Relaxed structures: P63/mmc Cr2AlC(0001) on R3m GeTe(11-20)

15 cells of Cr2AlC(0001) on 4 of GeTe(11-20), with [5-4-10] along [1-102]; the film is strained by +1.5% and −1.4% in the plane and −0.2% along its normal. The learned potential PET-MAD placed the film on the substrate, for up to three pairs of terminations. DFT then relaxed up to 6 Å on each side of the interface, with the rest of the substrate held and the rest of the film rigid, and the same atoms of each slab alone.

The interface (30 Al, 30 C, 60 Cr, 44 Ge and 44 Te atoms), relaxed in r2SCAN+rVV10:
208
Lattice="4.6005 6.0019 0 -12.6775 6.0019 0 0 0 48" pbc="T T F"
Te -4.534 2.761 7.094
Te -0.215 2.761 7.094
Te -8.573 8.762 7.094
Te -4.253 8.762 7.094
Ge -8.658 6.07 7.364
Ge -4.338 6.07 7.364
Ge -0.019 6.07 7.364
Ge 4.301 6.07 7.364
Ge -2.24 2.937 8.975
Ge 2.08 2.937 8.975
Ge -6.278 8.939 8.975
Ge -1.959 8.939 8.975
Te -10.875 5.783 9.168
Te -6.555 5.783 9.168
Te -2.236 5.783 9.168
Te 2.084 5.783 9.168
Ge -0.087 0.078 11.44
Te -4.497 2.794 11.361
Te -0.178 2.795 11.361
Ge -8.445 6.08 11.44
Ge -4.125 6.08 11.44
Ge 0.194 6.08 11.44
Te -8.536 8.796 11.361
Te -4.216 8.796 11.361
Ge -2.038 2.988 13.424
Ge 2.281 2.988 13.424
Te -10.825 5.795 13.424
Te -6.506 5.795 13.424
Te -2.186 5.795 13.424
Te 2.133 5.795 13.424
Ge -6.077 8.99 13.424
Ge -1.757 8.99 13.424
Te -4.487 2.794 15.513
Te -0.167 2.794 15.513
Ge -8.377 5.989 15.513
Ge -4.057 5.989 15.513
Ge 0.262 5.989 15.513
Ge 4.582 5.989 15.513
Te -8.525 8.796 15.513
Te -4.206 8.796 15.513
Ge -2.038 2.988 17.601
Ge 2.281 2.988 17.601
Te -10.825 5.795 17.601
Te -6.506 5.795 17.601
Te -2.186 5.795 17.601
Te 2.133 5.795 17.601
Ge -6.077 8.99 17.601
Ge -1.757 8.99 17.601
Te -4.487 2.794 19.689
Te -0.167 2.794 19.689
Ge -8.377 5.989 19.689
Ge -4.057 5.989 19.689
Ge 0.262 5.989 19.689
Ge 4.582 5.989 19.689
Te -8.525 8.796 19.689
Te -4.206 8.796 19.689
Ge -2.038 2.988 21.778
Ge 2.281 2.988 21.778
Te -10.825 5.795 21.778
Te -6.506 5.795 21.778
Te -2.186 5.795 21.778
Te 2.133 5.795 21.778
Ge -6.077 8.99 21.778
Ge -1.757 8.99 21.778
Te -0.162 2.815 23.877
Ge -8.459 5.943 23.861
Ge -4.135 6.001 23.853
Ge 0.24 5.965 23.906
Ge 4.551 5.98 23.9
Te -8.509 8.776 23.873
Te -4.199 8.804 23.935
Te -4.441 2.799 23.968
Ge -1.938 8.954 25.85
Ge -2.104 2.998 25.86
Te -6.565 5.747 25.913
Te -2.174 5.787 25.871
Te 2.288 5.778 25.862
Te -10.891 5.817 25.977
Ge -10.445 8.885 25.952
Ge -6.414 8.945 26.011
Te -8.504 8.591 28.006
Te -4.45 3.054 28.184
Te 0.304 3.497 28.19
Te -4.505 8.656 28.152
Ge -11.964 6.355 28.44
Ge -7.498 5.551 28.454
Ge -2.646 5.904 28.487
Ge 2.133 6.295 28.455
Cr -3.499 1.711 30.238
Cr 1.372 2.111 30.242
Cr -8.543 4.101 30.233
Cr -3.657 4.499 30.247
Cr 1.251 4.882 30.247
Cr -8.679 6.944 30.212
Cr -0.936 0.495 30.288
Cr -5.935 2.924 30.307
Cr -1.055 3.33 30.34
Cr -11.105 5.338 30.336
Cr -3.792 7.317 30.265
Cr -6.243 8.526 30.253
Cr -8.839 9.69 30.296
Cr -6.177 5.717 30.361
Cr -1.28 6.108 30.361
C -0.197 1.982 31.346
C -2.725 3.176 31.29
C 2.189 3.575 31.288
C -7.798 5.598 31.344
C 2.015 6.368 31.34
C -10.337 6.782 31.287
C -5.419 7.197 31.332
C -0.51 7.583 31.345
C -7.924 8.386 31.297
C -3.017 8.789 31.288
C -5.566 9.975 31.31
C -8.11 11.165 31.343
C -5.266 4.362 31.358
C -0.357 4.766 31.369
C -2.887 5.979 31.372
Cr -1.851 1.838 32.391
Cr -4.351 3.03 32.418
Cr 0.563 3.435 32.427
Cr -6.91 4.24 32.414
Cr -2.005 4.627 32.426
Cr 2.926 5.031 32.39
Cr -9.426 5.448 32.371
Cr -4.516 5.849 32.4
Cr 0.401 6.245 32.4
Cr -11.964 6.655 32.414
Cr -7.062 7.072 32.402
Cr -2.157 7.468 32.415
Cr -9.605 8.235 32.351
Cr -4.664 8.652 32.399
Cr -7.199 9.838 32.405
Al -0.921 0.482 34.478
Al -3.449 1.687 34.487
Al 1.474 2.088 34.481
Al -5.99 2.891 34.488
Al -1.075 3.277 34.487
Al -8.529 4.093 34.481
Al -3.614 4.49 34.489
Al 1.309 4.89 34.485
Al -11.054 5.289 34.482
Al -6.15 5.694 34.485
Al -1.234 6.088 34.487
Al -8.688 6.892 34.474
Al -3.769 7.296 34.485
Al -6.296 8.493 34.483
Al -8.842 9.676 34.475
Cr -1.831 1.841 36.559
Cr -4.366 3.041 36.559
Cr 0.548 3.442 36.559
Cr -6.902 4.242 36.559
Cr -1.988 4.642 36.559
Cr 2.927 5.042 36.559
Cr -9.437 5.442 36.559
Cr -4.523 5.842 36.559
Cr 0.391 6.242 36.559
Cr -11.973 6.643 36.559
Cr -7.059 7.043 36.559
Cr -2.144 7.443 36.559
Cr -9.594 8.243 36.559
Cr -4.68 8.643 36.559
Cr -7.215 9.844 36.559
C -0.198 1.981 37.641
C -2.734 3.181 37.641
C 2.181 3.582 37.641
C -5.269 4.382 37.641
C -0.355 4.782 37.641
C -7.805 5.582 37.641
C -2.89 5.982 37.641
C 2.024 6.383 37.641
C -10.34 6.783 37.641
C -5.426 7.183 37.641
C -0.512 7.583 37.641
C -7.961 8.383 37.641
C -3.047 8.783 37.641
C -5.583 9.984 37.641
C -8.118 11.184 37.641
Cr -0.942 0.518 38.697
Cr -3.478 1.718 38.697
Cr 1.436 2.118 38.697
Cr -6.013 2.919 38.697
Cr -1.099 3.319 38.697
Cr -8.549 4.119 38.697
Cr -3.635 4.519 38.697
Cr 1.28 4.919 38.697
Cr -11.084 5.319 38.697
Cr -6.17 5.72 38.697
Cr -1.256 6.12 38.697
Cr -8.706 6.92 38.697
Cr -3.791 7.32 38.697
Cr -6.327 8.521 38.697
Cr -8.862 9.721 38.697
Al -1.838 1.854 40.869
Al -4.374 3.055 40.869
Al 0.54 3.455 40.869
Al -6.909 4.255 40.869
Al -1.995 4.655 40.869
Al 2.919 5.055 40.869
Al -9.445 5.455 40.869
Al -4.531 5.856 40.869
Al 0.384 6.256 40.869
Al -11.98 6.656 40.869
Al -7.066 7.056 40.869
Al -2.152 7.456 40.869
Al -9.602 8.256 40.869
Al -4.688 8.656 40.869
Al -7.223 9.857 40.869

The strained slab of P63/mmc Cr2AlC(0001) alone (30 Al, 30 C and 60 Cr atoms), relaxed in r2SCAN+rVV10:
120
Lattice="4.6005 6.0019 0 -12.6775 6.0019 0 0 0 24" pbc="T T F"
Cr -0.929 0.519 6.747
Cr -3.464 1.719 6.747
Cr 1.45 2.119 6.748
Cr -6 2.92 6.748
Cr -1.085 3.32 6.748
Cr -8.535 4.12 6.748
Cr -3.621 4.52 6.747
Cr 1.293 4.92 6.748
Cr -11.071 5.321 6.748
Cr -6.157 5.721 6.747
Cr -1.242 6.121 6.748
Cr -8.692 6.921 6.748
Cr -3.778 7.321 6.748
Cr -6.313 8.522 6.748
Cr -8.849 9.722 6.747
C -0.184 1.982 7.752
C -2.72 3.182 7.752
C 2.194 3.582 7.752
C -5.255 4.382 7.752
C -0.341 4.783 7.752
C -7.791 5.583 7.752
C -2.877 5.983 7.752
C 2.038 6.383 7.752
C -10.326 6.783 7.752
C -5.412 7.183 7.752
C -0.498 7.583 7.752
C -7.948 8.384 7.752
C -3.033 8.784 7.752
C -5.569 9.984 7.752
C -8.104 11.185 7.752
Cr -1.822 1.852 8.842
Cr -4.357 3.052 8.842
Cr 0.557 3.452 8.842
Cr -6.893 4.252 8.842
Cr -1.979 4.653 8.842
Cr 2.936 5.053 8.842
Cr -9.428 5.453 8.842
Cr -4.514 5.853 8.842
Cr 0.4 6.253 8.842
Cr -11.964 6.653 8.842
Cr -7.05 7.053 8.842
Cr -2.135 7.453 8.842
Cr -9.585 8.254 8.842
Cr -4.671 8.654 8.842
Cr -7.207 9.854 8.842
Al -0.91 0.492 10.922
Al -3.446 1.693 10.922
Al 1.468 2.093 10.922
Al -5.981 2.893 10.922
Al -1.067 3.293 10.922
Al -8.517 4.093 10.922
Al -3.603 4.494 10.922
Al 1.312 4.894 10.922
Al -11.052 5.294 10.922
Al -6.138 5.694 10.922
Al -1.224 6.094 10.922
Al -8.674 6.894 10.922
Al -3.759 7.294 10.922
Al -6.295 8.495 10.922
Al -8.831 9.695 10.922
Cr -1.821 1.843 12.997
Cr -4.356 3.044 12.997
Cr 0.558 3.444 12.997
Cr -6.892 4.244 12.997
Cr -1.977 4.644 12.997
Cr 2.937 5.045 12.997
Cr -9.427 5.445 12.997
Cr -4.513 5.845 12.997
Cr 0.401 6.245 12.997
Cr -11.963 6.645 12.997
Cr -7.048 7.045 12.997
Cr -2.134 7.445 12.997
Cr -9.584 8.246 12.997
Cr -4.67 8.646 12.997
Cr -7.205 9.846 12.997
C -0.188 1.984 14.078
C -2.723 3.184 14.078
C 2.191 3.584 14.078
C -5.259 4.384 14.078
C -0.345 4.785 14.078
C -7.794 5.585 14.078
C -2.88 5.985 14.078
C 2.034 6.385 14.078
C -10.33 6.785 14.078
C -5.416 7.185 14.078
C -0.502 7.585 14.078
C -7.951 8.386 14.078
C -3.037 8.786 14.078
C -5.573 9.986 14.078
C -8.108 11.187 14.078
Cr -0.932 0.52 15.135
Cr -3.467 1.721 15.135
Cr 1.447 2.121 15.135
Cr -6.003 2.921 15.135
Cr -1.089 3.321 15.135
Cr -8.539 4.122 15.135
Cr -3.624 4.522 15.135
Cr 1.29 4.922 15.135
Cr -11.074 5.322 15.135
Cr -6.16 5.722 15.135
Cr -1.246 6.122 15.135
Cr -8.695 6.922 15.135
Cr -3.781 7.323 15.135
Cr -6.317 8.523 15.135
Cr -8.852 9.723 15.135
Al -1.828 1.857 17.307
Al -4.364 3.057 17.307
Al 0.551 3.457 17.307
Al -6.899 4.258 17.307
Al -1.985 4.658 17.307
Al 2.929 5.058 17.307
Al -9.435 5.458 17.307
Al -4.52 5.858 17.307
Al 0.394 6.258 17.307
Al -11.97 6.658 17.307
Al -7.056 7.058 17.307
Al -2.142 7.459 17.307
Al -9.591 8.259 17.307
Al -4.677 8.659 17.307
Al -7.213 9.859 17.307

The interface (30 Al, 30 C, 60 Cr, 44 Ge and 44 Te atoms), relaxed in r2SCAN+rVV10:
208
Lattice="4.6005 6.0019 0 -12.6775 6.0019 0 0 0 48" pbc="T T F"
Te -4.534 2.761 7.069
Te -0.215 2.761 7.069
Te -8.573 8.762 7.069
Te -4.253 8.762 7.069
Ge -8.658 6.07 7.339
Ge -4.338 6.07 7.339
Ge -0.019 6.07 7.339
Ge 4.301 6.07 7.339
Ge -2.24 2.937 8.95
Ge 2.08 2.937 8.95
Ge -6.278 8.939 8.95
Ge -1.959 8.939 8.95
Te -10.875 5.783 9.143
Te -6.555 5.783 9.143
Te -2.236 5.783 9.143
Te 2.084 5.783 9.143
Te -4.497 2.794 11.336
Te -0.178 2.795 11.336
Te -8.536 8.796 11.336
Te -4.216 8.796 11.336
Ge -0.087 0.078 11.415
Ge -8.445 6.08 11.415
Ge -4.125 6.08 11.415
Ge 0.194 6.08 11.415
Ge -2.038 2.988 13.399
Ge 2.281 2.988 13.399
Te -10.825 5.795 13.399
Te -6.506 5.795 13.399
Te -2.186 5.795 13.399
Te 2.133 5.795 13.399
Ge -6.077 8.99 13.399
Ge -1.757 8.99 13.399
Te -4.487 2.794 15.488
Te -0.167 2.794 15.488
Ge -8.377 5.989 15.488
Ge -4.057 5.989 15.488
Ge 0.262 5.989 15.488
Ge 4.582 5.989 15.488
Te -8.525 8.796 15.488
Te -4.206 8.796 15.488
Ge -2.038 2.988 17.576
Ge 2.281 2.988 17.576
Te -10.825 5.795 17.576
Te -6.506 5.795 17.576
Te -2.186 5.795 17.576
Te 2.133 5.795 17.576
Ge -6.077 8.99 17.576
Ge -1.757 8.99 17.576
Te -4.487 2.794 19.664
Te -0.167 2.794 19.664
Ge -8.377 5.989 19.664
Ge -4.057 5.989 19.664
Ge 0.262 5.989 19.664
Ge 4.582 5.989 19.664
Te -8.525 8.796 19.664
Te -4.206 8.796 19.664
Ge -2.038 2.988 21.753
Ge 2.281 2.988 21.753
Te -10.825 5.795 21.753
Te -6.506 5.795 21.753
Te -2.186 5.795 21.753
Te 2.133 5.795 21.753
Ge -6.077 8.99 21.753
Ge -1.757 8.99 21.753
Te -8.5 8.842 23.85
Te -4.456 2.786 23.879
Te -0.166 2.825 23.917
Ge 0.303 5.929 23.907
Ge -4.244 5.964 23.888
Te -4.189 8.825 23.868
Ge -8.428 5.996 23.956
Ge -8.098 11.97 23.99
Ge -2.202 2.96 25.798
Ge 2.23 3.063 25.849
Te -6.383 5.809 25.844
Ge -1.932 9.053 25.767
Te -2.308 5.744 25.894
Te -10.743 5.87 25.945
Ge -6.169 9.163 25.901
Te 2.175 5.789 25.979
Te -4.258 8.995 28.033
Te -8.38 8.845 28.103
Te -4.74 2.557 28.188
Te -0.098 2.706 28.153
Ge -0.072 5.738 28.186
Ge -8.154 11.728 28.313
Ge -8.085 5.673 28.352
Ge -2.953 5.683 28.61
Al -6.462 5.508 30.448
Al -3.997 7.128 30.44
Al 1.117 1.888 30.533
Al -1.355 3.138 30.54
Al -3.867 4.277 30.49
Al 1.013 4.789 30.5
Al 0.869 7.45 30.548
Al -6.626 8.341 30.458
Al -1.632 8.703 30.503
Al -4.215 9.987 30.547
Al -6.758 11.191 30.468
Al -1.446 5.913 30.589
Al 3.36 6.265 30.563
Al -9.025 6.692 30.551
Al -9.149 9.567 30.558
Cr -0.449 1.743 32.539
Cr -2.975 2.953 32.517
Cr 1.918 3.369 32.509
Cr -5.511 4.174 32.49
Cr -0.593 4.551 32.55
Cr -3.127 5.76 32.528
Cr -5.669 6.964 32.458
Cr -0.745 7.369 32.539
Cr -8.218 8.156 32.509
Cr -3.284 8.572 32.481
Cr -5.844 9.776 32.481
Cr -8.052 5.368 32.567
Cr 1.768 6.157 32.582
Cr -10.602 6.561 32.55
Cr -8.372 10.96 32.57
C -4.932 8.432 33.545
C -2.084 1.625 33.616
C -4.618 2.839 33.589
C 0.291 3.216 33.608
C -7.148 4.028 33.584
C -2.239 4.426 33.597
C 2.673 4.821 33.623
C -9.691 5.226 33.604
C -4.772 5.638 33.565
C 0.135 6.029 33.627
C -12.229 6.425 33.626
C -7.303 6.833 33.585
C -2.396 7.234 33.582
C -9.851 8.03 33.591
C -7.469 9.617 33.591
Cr -4.04 7.106 34.638
Cr -6.557 8.289 34.639
Cr -4.195 9.878 34.65
Cr 1.195 1.894 34.675
Cr -1.349 3.091 34.673
Cr -3.881 4.297 34.653
Cr 1.036 4.681 34.679
Cr -6.395 5.502 34.653
Cr -1.504 5.899 34.669
Cr 3.417 6.292 34.691
Cr -8.946 6.699 34.672
Cr 0.873 7.509 34.678
Cr -1.661 8.704 34.652
Cr -9.106 9.478 34.669
Cr -6.716 11.08 34.669
Al -0.434 1.746 36.74
Al -2.969 2.947 36.74
Al 1.945 3.347 36.74
Al -5.505 4.147 36.74
Al -0.59 4.547 36.74
Al -8.04 5.347 36.74
Al -3.126 5.747 36.74
Al 1.788 6.148 36.74
Al -10.576 6.548 36.74
Al -5.661 6.948 36.74
Al -0.747 7.348 36.74
Al -8.197 8.148 36.74
Al -3.283 8.548 36.74
Al -5.818 9.749 36.74
Al -8.354 10.949 36.74
Cr 1.196 1.886 38.841
Cr -1.339 3.086 38.841
Cr -3.875 4.287 38.841
Cr 1.039 4.687 38.841
Cr -6.41 5.487 38.841
Cr -1.496 5.887 38.841
Cr 3.418 6.287 38.841
Cr -8.946 6.687 38.841
Cr -4.032 7.088 38.841
Cr 0.883 7.488 38.841
Cr -6.567 8.288 38.841
Cr -1.653 8.688 38.841
Cr -9.103 9.488 38.841
Cr -4.188 9.889 38.841
Cr -6.724 11.089 38.841
C -2.081 1.625 39.935
C -4.617 2.825 39.935
C 0.297 3.225 39.935
C -7.152 4.026 39.935
C -2.238 4.426 39.935
C 2.676 4.826 39.935
C -9.688 5.226 39.935
C -4.774 5.626 39.935
C 0.14 6.026 39.935
C -12.223 6.426 39.935
C -7.309 6.827 39.935
C -2.395 7.227 39.935
C -9.845 8.027 39.935
C -4.931 8.427 39.935
C -7.466 9.627 39.935
Cr -0.449 1.765 40.946
Cr -2.984 2.966 40.946
Cr 1.93 3.366 40.946
Cr -5.52 4.166 40.946
Cr -0.605 4.566 40.946
Cr -8.055 5.366 40.946
Cr -3.141 5.766 40.946
Cr 1.773 6.167 40.946
Cr -10.591 6.567 40.946
Cr -5.676 6.967 40.946
Cr -0.762 7.367 40.946
Cr -8.212 8.167 40.946
Cr -3.298 8.567 40.946
Cr -5.833 9.768 40.946
Cr -8.369 10.968 40.946

The strained slab of P63/mmc Cr2AlC(0001) alone (30 Al, 30 C and 60 Cr atoms), relaxed in r2SCAN+rVV10:
120
Lattice="4.6005 6.0019 0 -12.6775 6.0019 0 0 0 24" pbc="T T F"
Al 0.767 2.157 6.824
Al -1.768 3.357 6.824
Al -4.304 4.558 6.824
Al 0.611 4.958 6.824
Al -6.839 5.758 6.824
Al -1.925 6.158 6.824
Al 2.989 6.558 6.824
Al -9.375 6.958 6.824
Al -4.46 7.358 6.824
Al 0.454 7.758 6.824
Al -6.996 8.559 6.824
Al -2.082 8.959 6.824
Al -9.531 9.759 6.824
Al -4.617 10.159 6.824
Al -7.153 11.36 6.824
Cr -0.868 2.01 8.892
Cr -3.403 3.21 8.892
Cr 1.511 3.61 8.892
Cr -5.939 4.411 8.892
Cr -1.025 4.811 8.892
Cr 3.889 5.211 8.892
Cr -8.474 5.611 8.892
Cr -3.56 6.011 8.892
Cr 1.354 6.411 8.892
Cr -11.01 6.811 8.892
Cr -6.096 7.212 8.892
Cr -1.181 7.612 8.892
Cr -8.631 8.412 8.892
Cr -3.717 8.812 8.892
Cr -6.252 10.012 8.892
C 0.031 0.674 9.961
C -2.505 1.875 9.961
C -5.04 3.075 9.961
C -0.126 3.475 9.961
C -7.576 4.276 9.961
C -2.661 4.676 9.961
C 2.253 5.076 9.961
C -10.111 5.476 9.961
C -5.197 5.876 9.961
C -0.283 6.276 9.961
C -7.732 7.076 9.961
C -2.818 7.476 9.961
C -10.268 8.277 9.961
C -5.354 8.677 9.961
C -7.889 9.877 9.961
Cr 0.771 2.14 11.031
Cr -1.764 3.341 11.031
Cr -4.3 4.541 11.031
Cr 0.614 4.941 11.031
Cr -6.835 5.742 11.031
Cr -1.921 6.142 11.031
Cr 2.993 6.542 11.031
Cr -9.371 6.942 11.031
Cr -4.457 7.342 11.031
Cr 0.458 7.742 11.031
Cr -6.992 8.543 11.031
Cr -2.078 8.943 11.031
Cr -9.528 9.743 11.031
Cr -4.613 10.143 11.031
Cr -7.149 11.343 11.031
Al -0.854 1.992 13.104
Al -3.389 3.192 13.104
Al 1.525 3.592 13.104
Al -5.925 4.393 13.104
Al -1.011 4.793 13.104
Al 3.903 5.193 13.104
Al -8.46 5.593 13.104
Al -3.546 5.993 13.104
Al 1.368 6.393 13.104
Al -10.996 6.793 13.104
Al -6.082 7.193 13.104
Al -1.168 7.594 13.104
Al -8.617 8.394 13.104
Al -3.703 8.794 13.104
Al -6.239 9.994 13.104
Cr 0.776 2.131 15.205
Cr -1.759 3.332 15.205
Cr -4.295 4.532 15.205
Cr 0.619 4.932 15.205
Cr -6.83 5.733 15.205
Cr -1.916 6.133 15.205
Cr 2.998 6.533 15.205
Cr -9.366 6.933 15.205
Cr -4.452 7.333 15.205
Cr 0.462 7.733 15.205
Cr -6.987 8.534 15.205
Cr -2.073 8.934 15.205
Cr -9.523 9.734 15.205
Cr -4.609 10.134 15.205
Cr -7.144 11.334 15.205
C 0.034 0.67 16.299
C -2.502 1.871 16.299
C -5.037 3.071 16.299
C -0.123 3.471 16.299
C -7.573 4.271 16.299
C -2.659 4.671 16.299
C 2.256 5.072 16.299
C -10.108 5.472 16.299
C -5.194 5.872 16.299
C -0.28 6.272 16.299
C -7.73 7.072 16.299
C -2.815 7.472 16.299
C -10.265 8.273 16.299
C -5.351 8.673 16.299
C -7.886 9.873 16.299
Cr -0.869 2.011 17.31
Cr -3.404 3.211 17.31
Cr 1.51 3.611 17.31
Cr -5.94 4.412 17.31
Cr -1.026 4.812 17.31
Cr 3.888 5.212 17.31
Cr -8.475 5.612 17.31
Cr -3.561 6.012 17.31
Cr 1.353 6.412 17.31
Cr -11.011 6.812 17.31
Cr -6.097 7.212 17.31
Cr -1.183 7.612 17.31
Cr -8.632 8.413 17.31
Cr -3.718 8.813 17.31
Cr -6.254 10.013 17.31
